Relaxed structures: amorphous Sb21Si15Te64

A learned potential made each cell by melting and quenching, and DFT then relaxed it at 0 K.

A cell of the glass, with its volume free (Sb20Si15Te62), relaxed in r2SCAN+rVV10:
97
Lattice="15.1318 0 0 0 15.1318 0 0 0 15.1318" pbc="T T T"
Te 4.596 14.887 0.071
Sb 5.965 6.213 0.278
Te 11.704 10.194 0.343
Te 12.049 2.294 0.74
Te 0.63 0.988 0.778
Sb 2.396 4.117 1.063
Si 12.49 7.908 1.15
Sb 6.019 2.022 1.224
Si 10.669 0.372 1.545
Te 3.635 6.585 1.84
Te 14.891 8.285 1.927
Te 7.666 4.694 2.039
Te 12.158 13.523 2.016
Te 5.076 11.512 2.338
Sb 2.838 15.111 2.302
Te 7.534 8.284 2.412
Si 14.421 14.612 2.388
Te 14.324 4.812 2.646
Te 0.648 12.556 2.59
Sb 7.459 14.046 3.005
Si 12.934 2.731 3.083
Te 11.123 7.529 3.221
Te 3.986 2.505 3.256
Te 9.199 1.099 3.472
Te 9.192 11.803 3.541
Si 7.047 10.48 3.575
Sb 4.215 9.247 4.025
Si 12.577 5.743 4.256
Sb 6.662 6.141 4.303
Te 13.996 0.893 4.445
Te 11.178 3.66 4.648
Te 1.867 10.261 5.161
Te 2.573 6.433 5.322
Te 13.315 9.951 5.264
Sb 4.188 13.302 5.62
Te 6.609 14.765 5.604
Te 2.655 0.533 5.931
Te 6.563 3.343 5.858
Te 8.95 6.57 5.917
Te 6.173 10.094 5.935
Te 11.012 14.236 6.36
Te 15.011 13.155 6.51
Te 13.323 5.965 6.653
Si 1.565 8.285 6.723
Si 14.33 8.277 6.876
Sb 8.778 12.555 6.908
Te 2.405 4.257 7.026
Si 7.788 4.873 7.379
Si 12.337 10.711 7.478
Si 12.791 12.99 7.66
Te 9.967 10.159 7.946
Te 13.446 2.026 8.14
Sb 1.584 14.495 8.32
Te 5.922 6.3 8.427
Te 3.816 12.779 8.378
Te 5.308 2.041 8.638
Te 9.446 3.453 8.648
Si 4.268 4.399 8.788
Te 2.834 8.604 8.872
Te 13.743 9.354 9.089
Te 8.202 13.961 9.409
Sb 0.619 3.129 9.524
Te 6.692 10.207 9.757
Te 14.507 5.616 9.998
Te 13.047 13.338 10.132
Si 13.119 0.745 10.255
Te 10.134 7.127 10.328
Si 9.613 4.737 10.814
Te 1.365 11.928 10.799
Sb 1.699 6.931 10.967
Si 7.942 12.046 10.986
Te 3.245 4.507 11.096
Sb 7.202 1.693 11.219
Te 4.485 1.112 11.295
Sb 6.953 7.878 11.365
Te 10.926 1.067 11.466
Te 14.934 1.545 11.831
Te 11.551 3.697 12.042
Te 10.218 11.659 12.034
Te 7.351 4.497 12.057
Sb 3.84 11.058 12.064
Te 4.359 8.269 12.72
Te 14.615 9.047 12.817
Sb 11.288 8.431 12.88
Sb 1.308 13.789 12.942
Te 6.582 12.688 13.026
Te 13.75 13.417 13.683
Te 8.429 8.515 13.823
Te 0.747 5.152 13.909
Te 8.196 2.004 14.004
Te 4.657 3.7 14.434
Sb 8.733 11.346 14.436
Te 11.856 6.189 14.548
Te 2.582 11.67 14.573
Sb 1.281 7.775 14.652
Te 9.177 14.587 14.878
Sb 14.609 11.059 15.018

A cell of the glass, with its volume free (Sb22Si15Te66), relaxed in r2SCAN+rVV10:
103
Lattice="15.4252 0 0 0 15.4252 0 0 0 15.4252" pbc="T T T"
Te 7.346 3.638 0.248
Sb 13.27 3.49 0.51
Te 3.993 9.533 0.461
Te 15.274 1.461 0.637
Sb 4.67 4.543 0.639
Si 10.849 12.333 0.849
Si 7.191 13.698 0.966
Te 10.782 9.86 1.272
Sb 1.16 7.402 1.36
Sb 14.791 11.298 1.748
Sb 3.814 12.247 1.652
Sb 13.012 15.106 1.735
Te 10.112 5.887 2.087
Te 7.761 0.324 2.263
Te 3.847 2.341 2.254
Si 7.819 4.808 2.42
Te 13.918 7.066 2.485
Sb 1.258 3.388 2.572
Te 6.776 11.832 2.671
Te 5.8 6.271 2.767
Te 10.893 13.37 3.117
Te 1.566 10.088 3.224
Te 15.219 13.85 3.266
Te 12.677 2.716 3.424
Si 10.774 4.264 3.931
Te 2.341 6.055 3.985
Te 3.821 14.564 4.045
Te 12.999 10.355 4.269
Te 8.473 3.346 4.423
Sb 6.6 14.151 4.399
Te 8.56 7.985 4.623
Te 15.129 6.256 4.864
Te 1.085 1.756 5.156
Te 4.684 9.933 5.346
Sb 13.541 12.865 5.463
Te 5.12 2.88 5.589
Sb 0.177 9.453 5.566
Te 8.98 11.534 5.649
Te 11.657 5.386 6.032
Te 4.27 12.643 6.117
Sb 2.519 3.802 6.374
Si 9.656 6.838 6.558
Te 0.421 11.926 6.836
Te 9.783 15.001 6.791
Te 2.803 8.675 6.909
Te 13.534 1.17 7.023
Sb 7.726 9.427 7.024
Te 1.886 14.987 7.743
Te 7.697 5.75 7.782
Si 9.645 12.676 7.753
Te 6.619 2.504 7.882
Te 10.329 8.659 8.155
Si 11.489 0.526 8.409
Te 12.025 12.027 8.515
Te 5.917 15.258 8.481
Te 14.525 4.492 8.595
Si 15.303 0.688 8.832
Te 3.002 3.081 9.137
Sb 0.846 6.611 9.217
Te 3.976 11.647 9.214
Te 14.284 8.578 9.262
Te 10.156 2.323 9.61
Si 0.57 2.782 9.718
Te 5.15 7.936 9.782
Te 8.358 11.736 9.775
Si 2.376 13.568 9.839
Si 12.192 14.195 9.824
Sb 8.176 7.007 10.305
Sb 8.708 15.306 10.313
Si 14.417 14.622 10.428
Te 0.262 12.476 10.744
Te 10.961 5.918 10.925
Sb 5.064 1.33 10.997
Sb 5.913 12.797 10.961
Te 7.53 4.518 11.607
Sb 4.419 5.202 11.644
Sb 13.069 7.708 11.824
Te 3.15 14.81 11.894
Te 1.435 5.921 11.963
Si 4.762 8.944 12.029
Te 2.389 9.891 12.001
Te 10.873 14.149 11.965
Sb 0.731 3.06 12.347
Te 11.602 10.075 12.381
Sb 12.085 1.626 12.494
Te 7.286 0.523 12.64
Te 14.586 0.239 12.735
Te 6.462 10.659 12.763
Te 13.597 4.126 12.882
Te 4.07 2.929 13.363
Sb 9.682 5.278 13.494
Te 4.82 7.071 13.751
Te 8.475 7.773 14.008
Si 10.769 8.782 14.404
Si 2.003 10.228 14.479
Te 12.296 6.826 14.739
Te 8.941 13.008 14.723
Te 15.189 9.067 14.794
Te 12.941 13.098 15.06
Te 5.021 13.924 15.147
Te 11.193 1.638 15.216
Te 1.402 12.592 15.285
Te 1.225 4.942 15.397

A cell of the glass, with its volume free (Sb20Si15Te62), relaxed in r2SCAN+rVV10:
97
Lattice="15.1369 0 0 0 15.1369 0 0 0 15.1369" pbc="T T T"
Te 7.536 4.313 0.3
Te 11.613 3.623 0.372
Te 12.053 14.445 0.384
Te 13.89 6.731 0.474
Sb 2.754 6.785 0.725
Te 9.788 7.891 0.717
Sb 7.323 13.819 0.748
Te 5.204 10.408 0.87
Te 15.007 1.847 1.091
Te 3.255 3.43 1.078
Si 12.255 8.486 1.19
Te 2.022 13.954 1.535
Te 9.649 11.771 1.89
Te 8.94 0.634 2.033
Te 0.684 10.493 2.03
Sb 4.082 0.853 2.107
Si 4.394 8.317 2.105
Sb 6.954 2.594 2.475
Sb 0.571 7.612 2.47
Te 6.304 6.8 2.783
Sb 3.841 11.99 2.821
Te 6.06 13.685 3.308
Sb 9.531 9.473 3.617
Te 12.412 8.967 3.652
Te 13.232 13.037 3.818
Te 8.649 3.901 4.305
Te 3.097 8.914 4.281
Si 0.081 11.567 4.293
Te 12.049 1.56 4.46
Te 1.179 4.074 4.53
Te 1.451 1.289 4.816
Te 6.608 10.397 4.884
Si 6.513 7.911 5.061
Te 1.913 13.167 5.211
Sb 14.077 0 5.63
Te 12.617 5.348 5.589
Te 4.851 1.866 5.695
Te 9.687 11.57 5.741
Te 8.41 15.042 6.049
Te 8.645 7.215 6.206
Te 4.324 7.297 6.206
Te 0.096 9.949 6.284
Si 12.039 3.004 6.526
Sb 7.579 2.575 6.594
Si 14.87 4.615 6.555
Sb 3.712 4.104 6.933
Sb 12.219 11.764 7.119
Te 5.207 13.307 7.064
Si 1.645 11.703 7.313
Te 11.935 7.686 7.492
Sb 8.426 9.817 7.628
Te 14.209 2.523 7.832
Te 3.96 10.958 7.94
Te 0.669 6.424 8.055
Te 10.181 3.082 8.169
Te 11.98 14.364 8.199
Te 6.008 4.849 8.626
Sb 9.298 0.043 8.708
Te 11.037 9.975 9.083
Te 0.6 13.19 9.092
Sb 3.948 14.828 9.148
Si 13.575 6.82 9.299
Te 2.484 2.97 9.433
Te 8.097 12.511 9.518
Te 1.734 9.474 10.035
Si 4.857 3.241 10.24
Te 6.166 1.073 10.287
Te 12.721 4.704 10.331
Te 9.237 7.396 10.309
Te 5.029 7.815 10.313
Si 1.781 11.787 10.899
Te 4.195 12.736 11.105
Te 13.568 8.338 11.273
Sb 2.434 5.622 11.518
Sb 7.04 6.175 11.681
Si 9.407 12.436 11.678
Te 11.943 12.401 11.741
Te 9.294 3.878 11.81
Sb 11.308 6.446 12.028
Te 12.986 1.263 12.319
Te 4.628 4.162 12.595
Sb 4.637 9.319 12.643
Te 2.103 0.857 12.736
Te 8.98 14.725 12.704
Te 8.387 10.545 13.014
Si 11.502 14.509 13.071
Te 0.429 4.311 13.153
Te 0.785 12.041 13.172
Te 2.137 8.079 13.374
Sb 3.129 13.62 13.903
Te 6.369 7.634 14.118
Sb 9.33 2.554 14.236
Si 1.586 2.558 14.531
Te 12.474 10.325 14.544
Te 5.493 0.623 14.787
Si 12.931 1.603 14.834
Si 9.983 10.289 14.988

A cell of the glass, with its volume free (Sb22Si15Te66), relaxed in r2SCAN+rVV10:
103
Lattice="15.456 0 0 0 15.456 0 0 0 15.456" pbc="T T T"
Te 12.641 4.153 0.147
Si 8.769 12.366 0.139
Sb 1.037 15.248 0.284
Sb 9.969 8.431 0.563
Te 6.626 11.052 0.683
Sb 0.158 3.702 0.96
Te 14.009 11.746 1.34
Te 12.674 8.28 1.519
Sb 0.46 7.71 2.009
Te 2.916 3.375 2.108
Te 9.346 5.891 2.105
Te 14.495 1.286 2.277
Si 8.136 1.735 2.264
Te 3.293 7.937 2.274
Te 9.377 13.453 2.365
Te 7.032 14.928 2.424
Sb 12.234 5.597 2.495
Te 2.289 13.334 2.52
Te 6.452 3.399 3.086
Si 0.19 12.261 3.261
Te 15.35 5.252 3.38
Te 6.432 7.782 3.441
Te 9.791 9.983 3.693
Te 10.1 1.723 4.011
Sb 0.801 0.322 4.336
Sb 6.962 10.664 4.283
Sb 9.084 7.329 4.535
Sb 3.223 9.74 4.461
Te 0.435 10.12 4.611
Sb 5.164 1.477 4.811
Te 14.428 13.753 4.894
Sb 4.639 5.972 4.979
Te 9.732 4.165 5.495
Te 5.992 13.292 5.501
Te 12.674 7.607 5.562
Te 3.162 3.318 5.818
Si 9.151 0.646 6.223
Sb 12.769 4.903 6.437
Te 2.915 7.702 6.441
Te 9.402 13.6 6.358
Te 14.915 1.665 6.57
Te 3.062 15.016 6.687
Te 6.994 9.633 6.922
Te 6.927 1.521 7.065
Te 10.664 10.446 7.194
Te 6.397 5.597 7.266
Te 11.09 1.426 7.616
Sb 11.861 14.163 7.695
Si 12.555 8.881 7.759
Si 1.192 0.644 8.054
Sb 6.195 12.147 8.066
Te 10.64 5.197 8.249
Te 15.066 5.257 8.15
Te 3.486 11.254 8.259
Sb 4.254 3.349 8.5
Te 14.724 9.978 8.472
Sb 5.199 7.6 8.875
Si 2.985 13.642 8.857
Te 0.53 14.023 9.381
Te 3.188 5.666 9.691
Te 11.709 7.434 9.767
Te 9.996 11.055 9.833
Te 1.892 2.24 9.872
Si 14.137 6.474 10.092
Te 4.874 14.444 10.285
Te 8.543 15.218 10.327
Sb 10.918 13.658 10.415
Si 14.946 8.598 10.586
Te 7.372 6.854 10.836
Te 6.329 2.988 11.167
Te 1.921 8.428 11.233
Te 6.447 11.104 11.337
Te 12.188 1.41 11.403
Te 8.97 3.624 11.873
Te 2.046 11.198 11.946
Si 9.744 1.221 12.005
Te 14.1 4.908 11.998
Sb 3.921 1.13 12.306
Te 13.307 9.303 12.304
Sb 5.102 5.359 12.44
Sb 8.375 9.105 12.359
Te 13.799 13.212 12.815
Si 4.498 10.917 12.869
Te 2.329 14.201 13.166
Si 13.191 0.162 13.363
Te 2.704 3.77 13.367
Te 15.257 1.527 13.68
Te 10.159 6.833 13.69
Te 4.266 8.61 13.884
Te 7.986 14.019 13.876
Sb 13.376 6.756 14.097
Si 9.588 0.459 14.26
Te 0.795 10.817 14.603
Te 10.588 11.033 14.571
Te 4.396 12.798 14.576
Sb 6.913 8.509 14.825
Te 0.778 6.595 14.908
Si 15.181 13.066 14.913
Te 5.069 0.998 14.972
Te 5.936 5.138 15.205
Te 8.733 2.57 15.427
Si 4.173 3.295 15.384
Te 11.755 15.413 15.427

A cell of the glass, with its volume free (Sb20Si15Te62), relaxed in r2SCAN+rVV10:
97
Lattice="15.1428 0 0 0 15.1428 0 0 0 15.1428" pbc="T T T"
Te 2.973 4.056 0.263
Te 14.697 9.164 0.443
Sb 11.288 1.382 0.506
Te 8.887 5.023 0.65
Sb 11.263 6.71 0.766
Sb 3.986 1.407 0.888
Te 6.718 2.06 1.171
Te 13.447 14.881 1.348
Te 5.981 7.716 1.604
Te 10.382 9.066 2.045
Sb 3.617 10.423 2.409
Sb 11.491 3.58 2.467
Si 7.491 5.941 2.589
Te 9.757 14.122 2.643
Te 2.347 7.89 2.654
Te 1.42 12.059 3.073
Te 5.337 13.625 3.123
Sb 15.03 9.153 3.268
Te 6.021 3.989 3.392
Te 13.702 6.558 3.472
Te 14.044 3.015 3.564
Sb 7.447 0.346 3.726
Si 13.293 0.63 3.678
Te 7.5 10.576 4.211
Sb 2.457 4.741 4.287
Te 12.721 11.557 4.322
Si 11.029 0.286 4.39
Te 8.958 6.707 4.474
Te 2.651 1.965 4.61
Te 9.81 2.531 4.605
Si 6.128 12.431 5.224
Te 14.868 14.807 5.424
Te 4.799 5.551 5.622
Sb 6.976 8.305 5.875
Te 10.994 9.99 5.903
Sb 1.219 11.544 5.858
Te 5.099 1.153 5.96
Si 14.03 6.474 5.953
Te 3.341 9.675 6.241
Si 13.102 13.163 6.23
Te 7.46 14.193 6.486
Te 1.054 5.343 6.701
Te 11.002 14.42 6.713
Si 4.545 11.789 6.85
Te 12.177 3.106 6.9
Te 14.848 8.646 6.923
Te 2.804 13.603 6.942
Te 12.032 5.775 7.379
Si 12.749 9.83 7.709
Te 8.112 4.277 7.772
Sb 5.462 3.167 7.969
Te 8.84 8.812 7.952
Sb 14.959 2.833 8.195
Te 13.638 12.078 8.471
Te 4.874 7.501 8.789
Te 5.967 11.667 8.905
Te 14.26 0.245 9.448
Te 2.577 2.306 9.47
Te 10.616 1.546 9.642
Te 11.858 8.551 9.64
Te 6.153 0.887 9.708
Sb 7.705 6.923 9.813
Te 1.83 9.872 9.856
Si 9.027 3.498 10.038
Te 1.236 6.97 10.104
Te 14.366 4.482 10.428
Te 8.636 13.344 10.486
Sb 4.864 9.643 10.611
Si 1.283 0.468 10.715
Te 2.672 13.498 10.695
Te 10.095 5.452 11.099
Si 7.286 2.496 11.242
Si 9.927 0.077 11.629
Sb 9.781 11.002 11.642
Te 5.785 4.487 11.717
Sb 14.004 7.812 11.749
Sb 13.198 1.984 11.94
Te 7.633 9.072 11.878
Te 0.026 10.449 11.931
Sb 3.052 3.487 12.258
Si 2.163 6.045 12.373
Te 12.004 14.529 12.84
Te 0.645 1.301 13.039
Si 3.33 13.583 13.135
Te 8.45 1.403 13.206
Te 4.053 7.552 13.284
Te 4.612 0.602 13.381
Te 11.12 8.146 13.429
Te 4.978 11.752 13.554
Te 0.244 6.1 13.925
Te 9.266 11.838 14.289
Te 12.712 3.5 14.395
Sb 2.615 10.554 14.775
Te 1.492 13.211 14.785
Sb 5.424 5.599 14.871
Si 10.995 10.157 15.009
Te 13.177 11.415 15.028

A cell of the glass, with its volume free (Sb22Si15Te66), relaxed in r2SCAN+rVV10:
103
Lattice="15.4348 0 0 0 15.4348 0 0 0 15.4348" pbc="T T T"
Te 2.611 11.655 0.028
Sb 14.2 0.716 0.085
Te 14.481 9.591 0.157
Te 10.216 4.705 0.445
Sb 5.885 8.686 0.437
Te 6.774 11.45 0.352
Te 1.827 5.477 0.488
Te 5.6 4.941 0.555
Te 13.874 13.336 0.555
Te 1.978 2.309 0.943
Si 4.479 14.782 0.984
Sb 10.101 1.482 1.129
Si 4.7 12.453 1.261
Te 10.274 8.383 1.374
Te 2.065 14.979 1.676
Te 9.724 14.06 1.812
Te 6.065 0.827 2.274
Sb 13.009 8.652 2.412
Te 14.258 6.07 2.522
Te 13.064 1.4 2.622
Sb 8.429 5.039 2.648
Te 2.383 8.573 2.684
Sb 1.513 11.251 3.102
Sb 11.929 4.261 3.303
Sb 12.412 13.942 3.276
Te 9.285 10.375 3.376
Te 4.131 12.085 3.748
Te 10.362 6.692 3.96
Te 7.012 8.726 4.005
Te 9.321 2.838 4.1
Te 15.219 14.228 4.526
Sb 5.644 14.828 4.695
Te 5.305 4.149 4.839
Sb 15.209 8.29 4.756
Te 12.437 11.192 4.823
Te 1.348 4.424 5.006
Te 3.741 8.047 5.154
Te 3.236 0.652 5.509
Te 8.143 12.043 5.696
Te 10.681 14.981 5.658
Si 1.633 6.789 5.89
Si 14.409 12.342 5.93
Te 12.501 3.518 6.022
Te 0.959 10.707 6.097
Sb 7.169 5.783 6.202
Si 7.721 9.605 6.278
Si 4.93 2.24 6.488
Te 13.207 7.538 6.607
Te 7.055 0.923 6.695
Si 14.959 3.902 6.712
Sb 13.4 0.503 6.849
Te 9.685 8.357 7.207
Sb 10.618 12.63 7.244
Si 14.599 5.882 7.899
Te 5.185 7.035 7.886
Te 0.379 1.94 7.993
Te 4.444 12.861 8.04
Si 6.339 9.302 8.135
Te 8.199 3.814 8.155
Te 13.77 13.314 8.199
Te 1.413 6.869 8.414
Te 3.979 3.183 8.647
Te 11.75 1.69 8.926
Te 8.895 13.921 9.184
Si 5.044 10.826 9.395
Te 8.326 9.28 9.695
Si 6.222 3.372 9.783
Sb 1.096 11.62 9.801
Te 13.089 5.277 9.853
Te 13.294 9.494 9.898
Te 2.805 13.872 10.02
Sb 8.944 5.853 10.203
Te 3.061 9.617 10.31
Te 6.468 1.137 10.805
Te 13.289 0.83 10.999
Te 6.295 5.467 11.243
Si 13.676 7.351 11.221
Sb 9.285 12.073 11.247
Sb 15.187 2.864 11.538
Te 6.417 10.904 11.494
Te 12.111 13.021 11.726
Te 10.177 4.088 11.949
Si 13.413 10.909 12.012
Sb 9.039 1.094 12.11
Te 0.547 7.277 12.208
Te 3.228 3.529 12.444
Te 0.29 11.785 12.501
Te 0.885 0.433 12.658
Te 11.914 7.304 13.065
Te 8.374 13.893 13.244
Te 13.733 3.767 13.832
Si 12.631 9.625 13.844
Te 7.707 7.893 13.9
Si 2.671 1.628 14.008
Sb 3.827 5.831 14.015
Te 4.539 15.325 13.969
Sb 7.898 4.828 14.075
Te 11.644 1.004 14.156
Te 3.612 9.312 14.241
Te 7.831 1.701 14.632
Sb 14.805 6.274 14.647
Te 10.466 10.547 14.708
Sb 11.156 13.535 14.714
